Relaxed structures: amorphous Al80Si20 oxide

A learned potential made each cell by melting and quenching, and DFT then relaxed it at 0 K.

A cell of the glass, with its volume free (Al30O59Si7), relaxed in r2SCAN+rVV10:
96
Lattice="10.1779 0 0 0 10.1779 0 0 0 10.1779" pbc="T T T"
O 0.873 7.744 0.093
O 3.745 8.427 0.097
Si 6.386 0.806 0.199
O 1.624 1.529 0.209
O 1.379 4.818 0.278
O 7.644 4.665 0.538
Al 3.37 1.792 0.732
Si 6.042 5.135 0.719
Si 8.215 6.446 0.832
O 7.111 2.025 0.874
O 9.776 2.738 1.106
Al 0.926 6.376 1.067
O 8.553 8.122 1.106
O 6.572 6.614 1.193
Al 0.03 0.997 1.283
O 6.294 9.738 1.314
Al 1.248 3.399 1.404
Al 4.541 9.164 1.419
Al 8.156 3.262 1.499
O 9.501 5.865 1.659
O 5.475 4.098 1.769
O 3.64 0.448 1.895
O 2.933 3.03 2.027
Al 7.818 9.215 2.216
O 8.836 0.451 2.52
O 1.779 6.446 2.64
O 1.118 1.182 2.704
Al 4.139 3.96 2.834
O 4.614 8.251 2.92
O 0.816 3.842 3.166
O 8.117 3.224 3.307
Al 2.689 0.435 3.386
Al 3.279 7.161 3.418
O 4.082 5.585 3.536
O 1.895 8.971 3.566
O 7.333 8.465 3.705
Al 0.749 5.485 3.764
Al 8.334 1.494 3.869
Al 0.931 2.314 4.059
O 6.714 0.822 4.207
Al 5.641 9.269 4.27
O 4.837 3.388 4.366
O 9.33 5.938 4.415
O 4.129 0.05 4.496
O 6.832 5.615 4.603
O 2.43 1.798 4.747
Al 8.182 4.399 4.763
Al 5.175 5.123 4.889
O 9.683 1.831 5.031
Al 7.449 7.238 5.025
Al 5.824 2.102 5.056
Si 1.805 8.544 5.117
O 2.997 7.452 5.19
O 1.54 5.438 5.344
O 5.93 8.155 5.635
O 7.01 3.238 5.72
O 0.48 8.003 5.914
Al 3.367 0.875 5.982
O 9.393 4.186 6.133
O 2.044 9.795 6.107
Al 10.083 5.96 6.204
O 4.592 5.88 6.316
O 5.144 1.249 6.376
O 8.39 6.83 6.579
Al 2.732 6.012 6.654
Al 9.791 2.583 6.851
Al 5.01 7.616 7.081
Al 0.619 9.312 7.262
O 0.18 0.884 7.494
Al 7.068 3.349 7.496
O 3.114 1.481 7.684
O 0.934 5.95 7.679
O 8.319 2.163 7.804
O 3.287 7.342 7.822
O 3.103 4.648 7.893
O 4.463 9.403 7.897
O 7.399 4.919 7.999
Si 7.63 6.488 8.024
Al 4.873 1.038 8.11
O 0.832 3.08 8.125
O 9.231 8.98 8.092
O 5.455 2.99 8.185
O 6.317 7.351 8.186
Al 8.689 0.524 8.498
Al 1.587 1.448 8.566
O 1.834 9.516 8.621
Al 1.46 4.612 8.67
Si 4.307 4.011 8.809
Si 3.232 8.678 8.774
O 6.908 0.381 8.908
O 8.59 6.744 9.372
O 5.094 5.204 9.598
O 3.434 3.147 9.796
Al 9.569 8.474 9.791
O 4.8 1.031 9.97
O 9.443 0.142 10.121

A cell of the glass, with its volume free (Al30O59Si7), relaxed in r2SCAN+rVV10:
96
Lattice="10.2511 0 0 0 10.2511 0 0 0 10.2511" pbc="T T T"
O 8.937 1.959 0.129
O 2.983 0.533 0.229
Al 0.556 8.787 0.431
O 4.221 6.124 0.529
O 2.261 8.108 0.477
O 7.333 10.122 0.483
O 3.382 3.558 0.755
Al 0.699 5.85 0.781
O 9.912 7.313 0.843
Al 6.202 8.729 0.802
O 9.484 4.899 0.898
O 6.903 5.236 1.073
Al 2.946 2.035 1.359
Al 8.411 6.318 1.385
Al 7.938 1.238 1.478
Al 3.014 9.411 1.613
Al 3.504 5.008 1.72
O 6.549 2.494 1.838
O 4.744 8.773 1.793
O 1.032 9.793 1.779
O 7.38 7.803 1.866
O 1.775 5.554 2.1
O 1.461 2.008 2.233
O 4.189 1.204 2.273
Al 6.399 4.193 2.434
O 9.203 1.072 2.62
Si 0.507 0.82 2.733
Si 5.582 1.598 2.918
O 4.756 4.625 2.92
O 6.718 0.38 2.953
O 8.577 6.224 3.24
O 3.538 6.832 3.285
O 2.968 9.268 3.431
Si 7.426 7.382 3.47
Al 4.566 8.282 3.587
Al 1.89 6.364 3.688
O 7.337 4.153 3.899
O 5.935 6.918 3.852
O 0.779 0.23 4.233
O 5.499 2.313 4.309
O 7.901 8.651 4.332
O 0.156 4.197 4.433
Al 4.412 5.734 4.443
O 1.05 7.725 4.393
Si 1.737 9.221 4.517
Si 6.868 9.931 4.463
Al 8.816 4.869 4.641
O 2.531 5.105 4.748
O 5.377 9.412 4.69
Al 6.331 3.482 5.332
Si 1.434 4.059 5.428
O 7.583 0.646 5.503
O 2.153 2.618 5.562
O 5.209 4.812 5.713
O 9.106 6.208 5.834
O 4.115 7.037 5.822
O 2.356 9.372 6.015
O 7.974 4.005 6.225
O 9.845 9.21 6.666
Al 8.515 0.07 6.816
Al 10.007 7.406 6.751
O 6.006 2.682 6.877
O 1.008 4.624 6.912
Al 3.062 7.894 6.949
Al 2.616 1.982 7.089
Al 5.041 5.936 7.103
O 6.704 6.559 7.224
Al 8.225 5.497 7.282
O 1.347 7.586 7.442
Al 1.167 9.51 7.63
Al 7.569 2.855 7.721
O 1.275 1.071 7.751
O 8.801 1.521 7.789
O 4.031 1.246 8.013
O 3.17 3.452 8.022
O 7.373 9.514 7.97
O 3.905 6.854 8.211
O 8.955 6.988 8.189
Al 4.955 2.985 8.292
Al 7.376 7.778 8.293
O 2.902 9.192 8.363
Al 1.68 4.27 8.477
O 5.425 4.74 8.616
O 8.268 4.257 8.662
Al 10.198 1.391 8.994
Si 3.765 0.07 9.101
O 6.397 2.124 9.134
Al 6.693 0.414 9.182
O 0.557 3.136 9.274
O 0.188 9.808 9.31
O 1.696 5.662 9.596
O 5.203 9.736 9.557
Al 3.028 6.872 9.703
O 6.509 7.406 9.787
Al 9.248 3.638 9.988
Al 5.775 5.755 10.021

A cell of the glass, with its volume free (Al30O59Si7), relaxed in r2SCAN+rVV10:
96
Lattice="10.3861 0 0 0 10.3861 0 0 0 10.3861" pbc="T T T"
O 3.448 7.229 0.079
Al 7.482 0.501 0.427
O 7.055 7.835 0.425
Al 0.196 10.145 0.478
O 7.899 4.921 0.585
Si 4.431 6.087 0.636
O 3.537 4.705 0.686
Al 9.685 5.255 0.899
O 8.858 9.815 0.899
O 3.624 1.889 1.03
O 8.16 2.082 1
Al 6.985 3.466 0.979
O 1.033 5.902 1.013
O 6.02 10.379 1.216
O 0.577 1.398 1.293
Al 8.317 8.26 1.6
O 1.046 9.04 1.617
Al 5.705 8.366 1.665
O 5.201 6.653 1.903
Al 4.472 0.535 2.011
Al 2.108 1.931 1.996
O 9.427 7.002 1.992
Al 9.561 2.143 2.063
Al 0.791 7.259 2.069
O 4.208 9.145 2.201
O 5.991 3.236 2.339
O 9.686 3.926 2.398
Al 2.513 9.225 2.72
O 2.731 0.568 2.793
O 1.737 3.32 2.911
O 7.091 8.476 2.884
O 2.287 7.501 2.986
O 9.468 1.035 3.392
Si 0.496 4.109 3.566
O 0.798 5.691 3.736
O 5.11 0.835 3.805
Al 5.977 2.379 3.767
Al 2.428 6.176 4.044
O 3.683 5.048 4.09
O 7.513 2.216 4.566
Al 7.022 8.518 4.599
Si 8.628 1.041 4.729
O 2.732 9.481 4.7
O 0.086 3.539 4.972
Al 4.382 10.108 4.997
O 5.497 3.421 5.094
O 0.278 8.526 5.051
O 5.317 8.504 5.128
O 8.09 9.885 5.096
Si 4.284 4.437 5.42
O 2.681 7.125 5.582
O 7.978 7.445 5.621
Si 1.768 8.544 5.624
O 9.346 1.513 6.105
O 5.119 5.708 6.129
Al 4.404 7.327 6.13
Al 9.281 8.644 6.137
Al 6.865 3.283 6.259
O 8.3 4.444 6.3
O 3.225 3.714 6.351
Al 9.711 3.244 6.495
O 4.357 10.346 6.697
Al 8.308 6.152 6.8
O 6.803 1.651 6.939
O 1.716 8.881 7.197
O 9.751 7.151 7.341
O 9.403 9.856 7.434
O 2.13 1.08 7.615
Al 2.353 2.912 7.579
O 0.673 3.319 7.621
Al 8.328 0.977 7.677
O 5.924 3.875 7.704
O 4.301 7.172 7.868
Si 3.596 0.38 8.04
Al 5.517 5.617 8.016
O 7.17 6.331 8.105
Al 0.719 10.116 8.102
O 8.793 2.648 8.231
Al 6.116 2.163 8.541
O 4.377 1.664 8.682
O 1.55 6.488 8.852
Si 0.061 7.23 8.865
Al 2.999 7.833 8.913
O 7.237 0.723 9.116
Al 10.278 2.68 9.132
O 2.736 3.646 9.141
O 3.262 9.59 9.088
O 0.185 0.895 9.353
O 0.408 8.767 9.397
O 5.555 5.742 9.832
O 9.321 6.491 9.776
Al 7.378 6.316 9.921
O 5.863 2.994 10.113
Al 1.849 4.97 10.123
Al 4.081 3.075 10.218
O 0.241 3.991 10.219
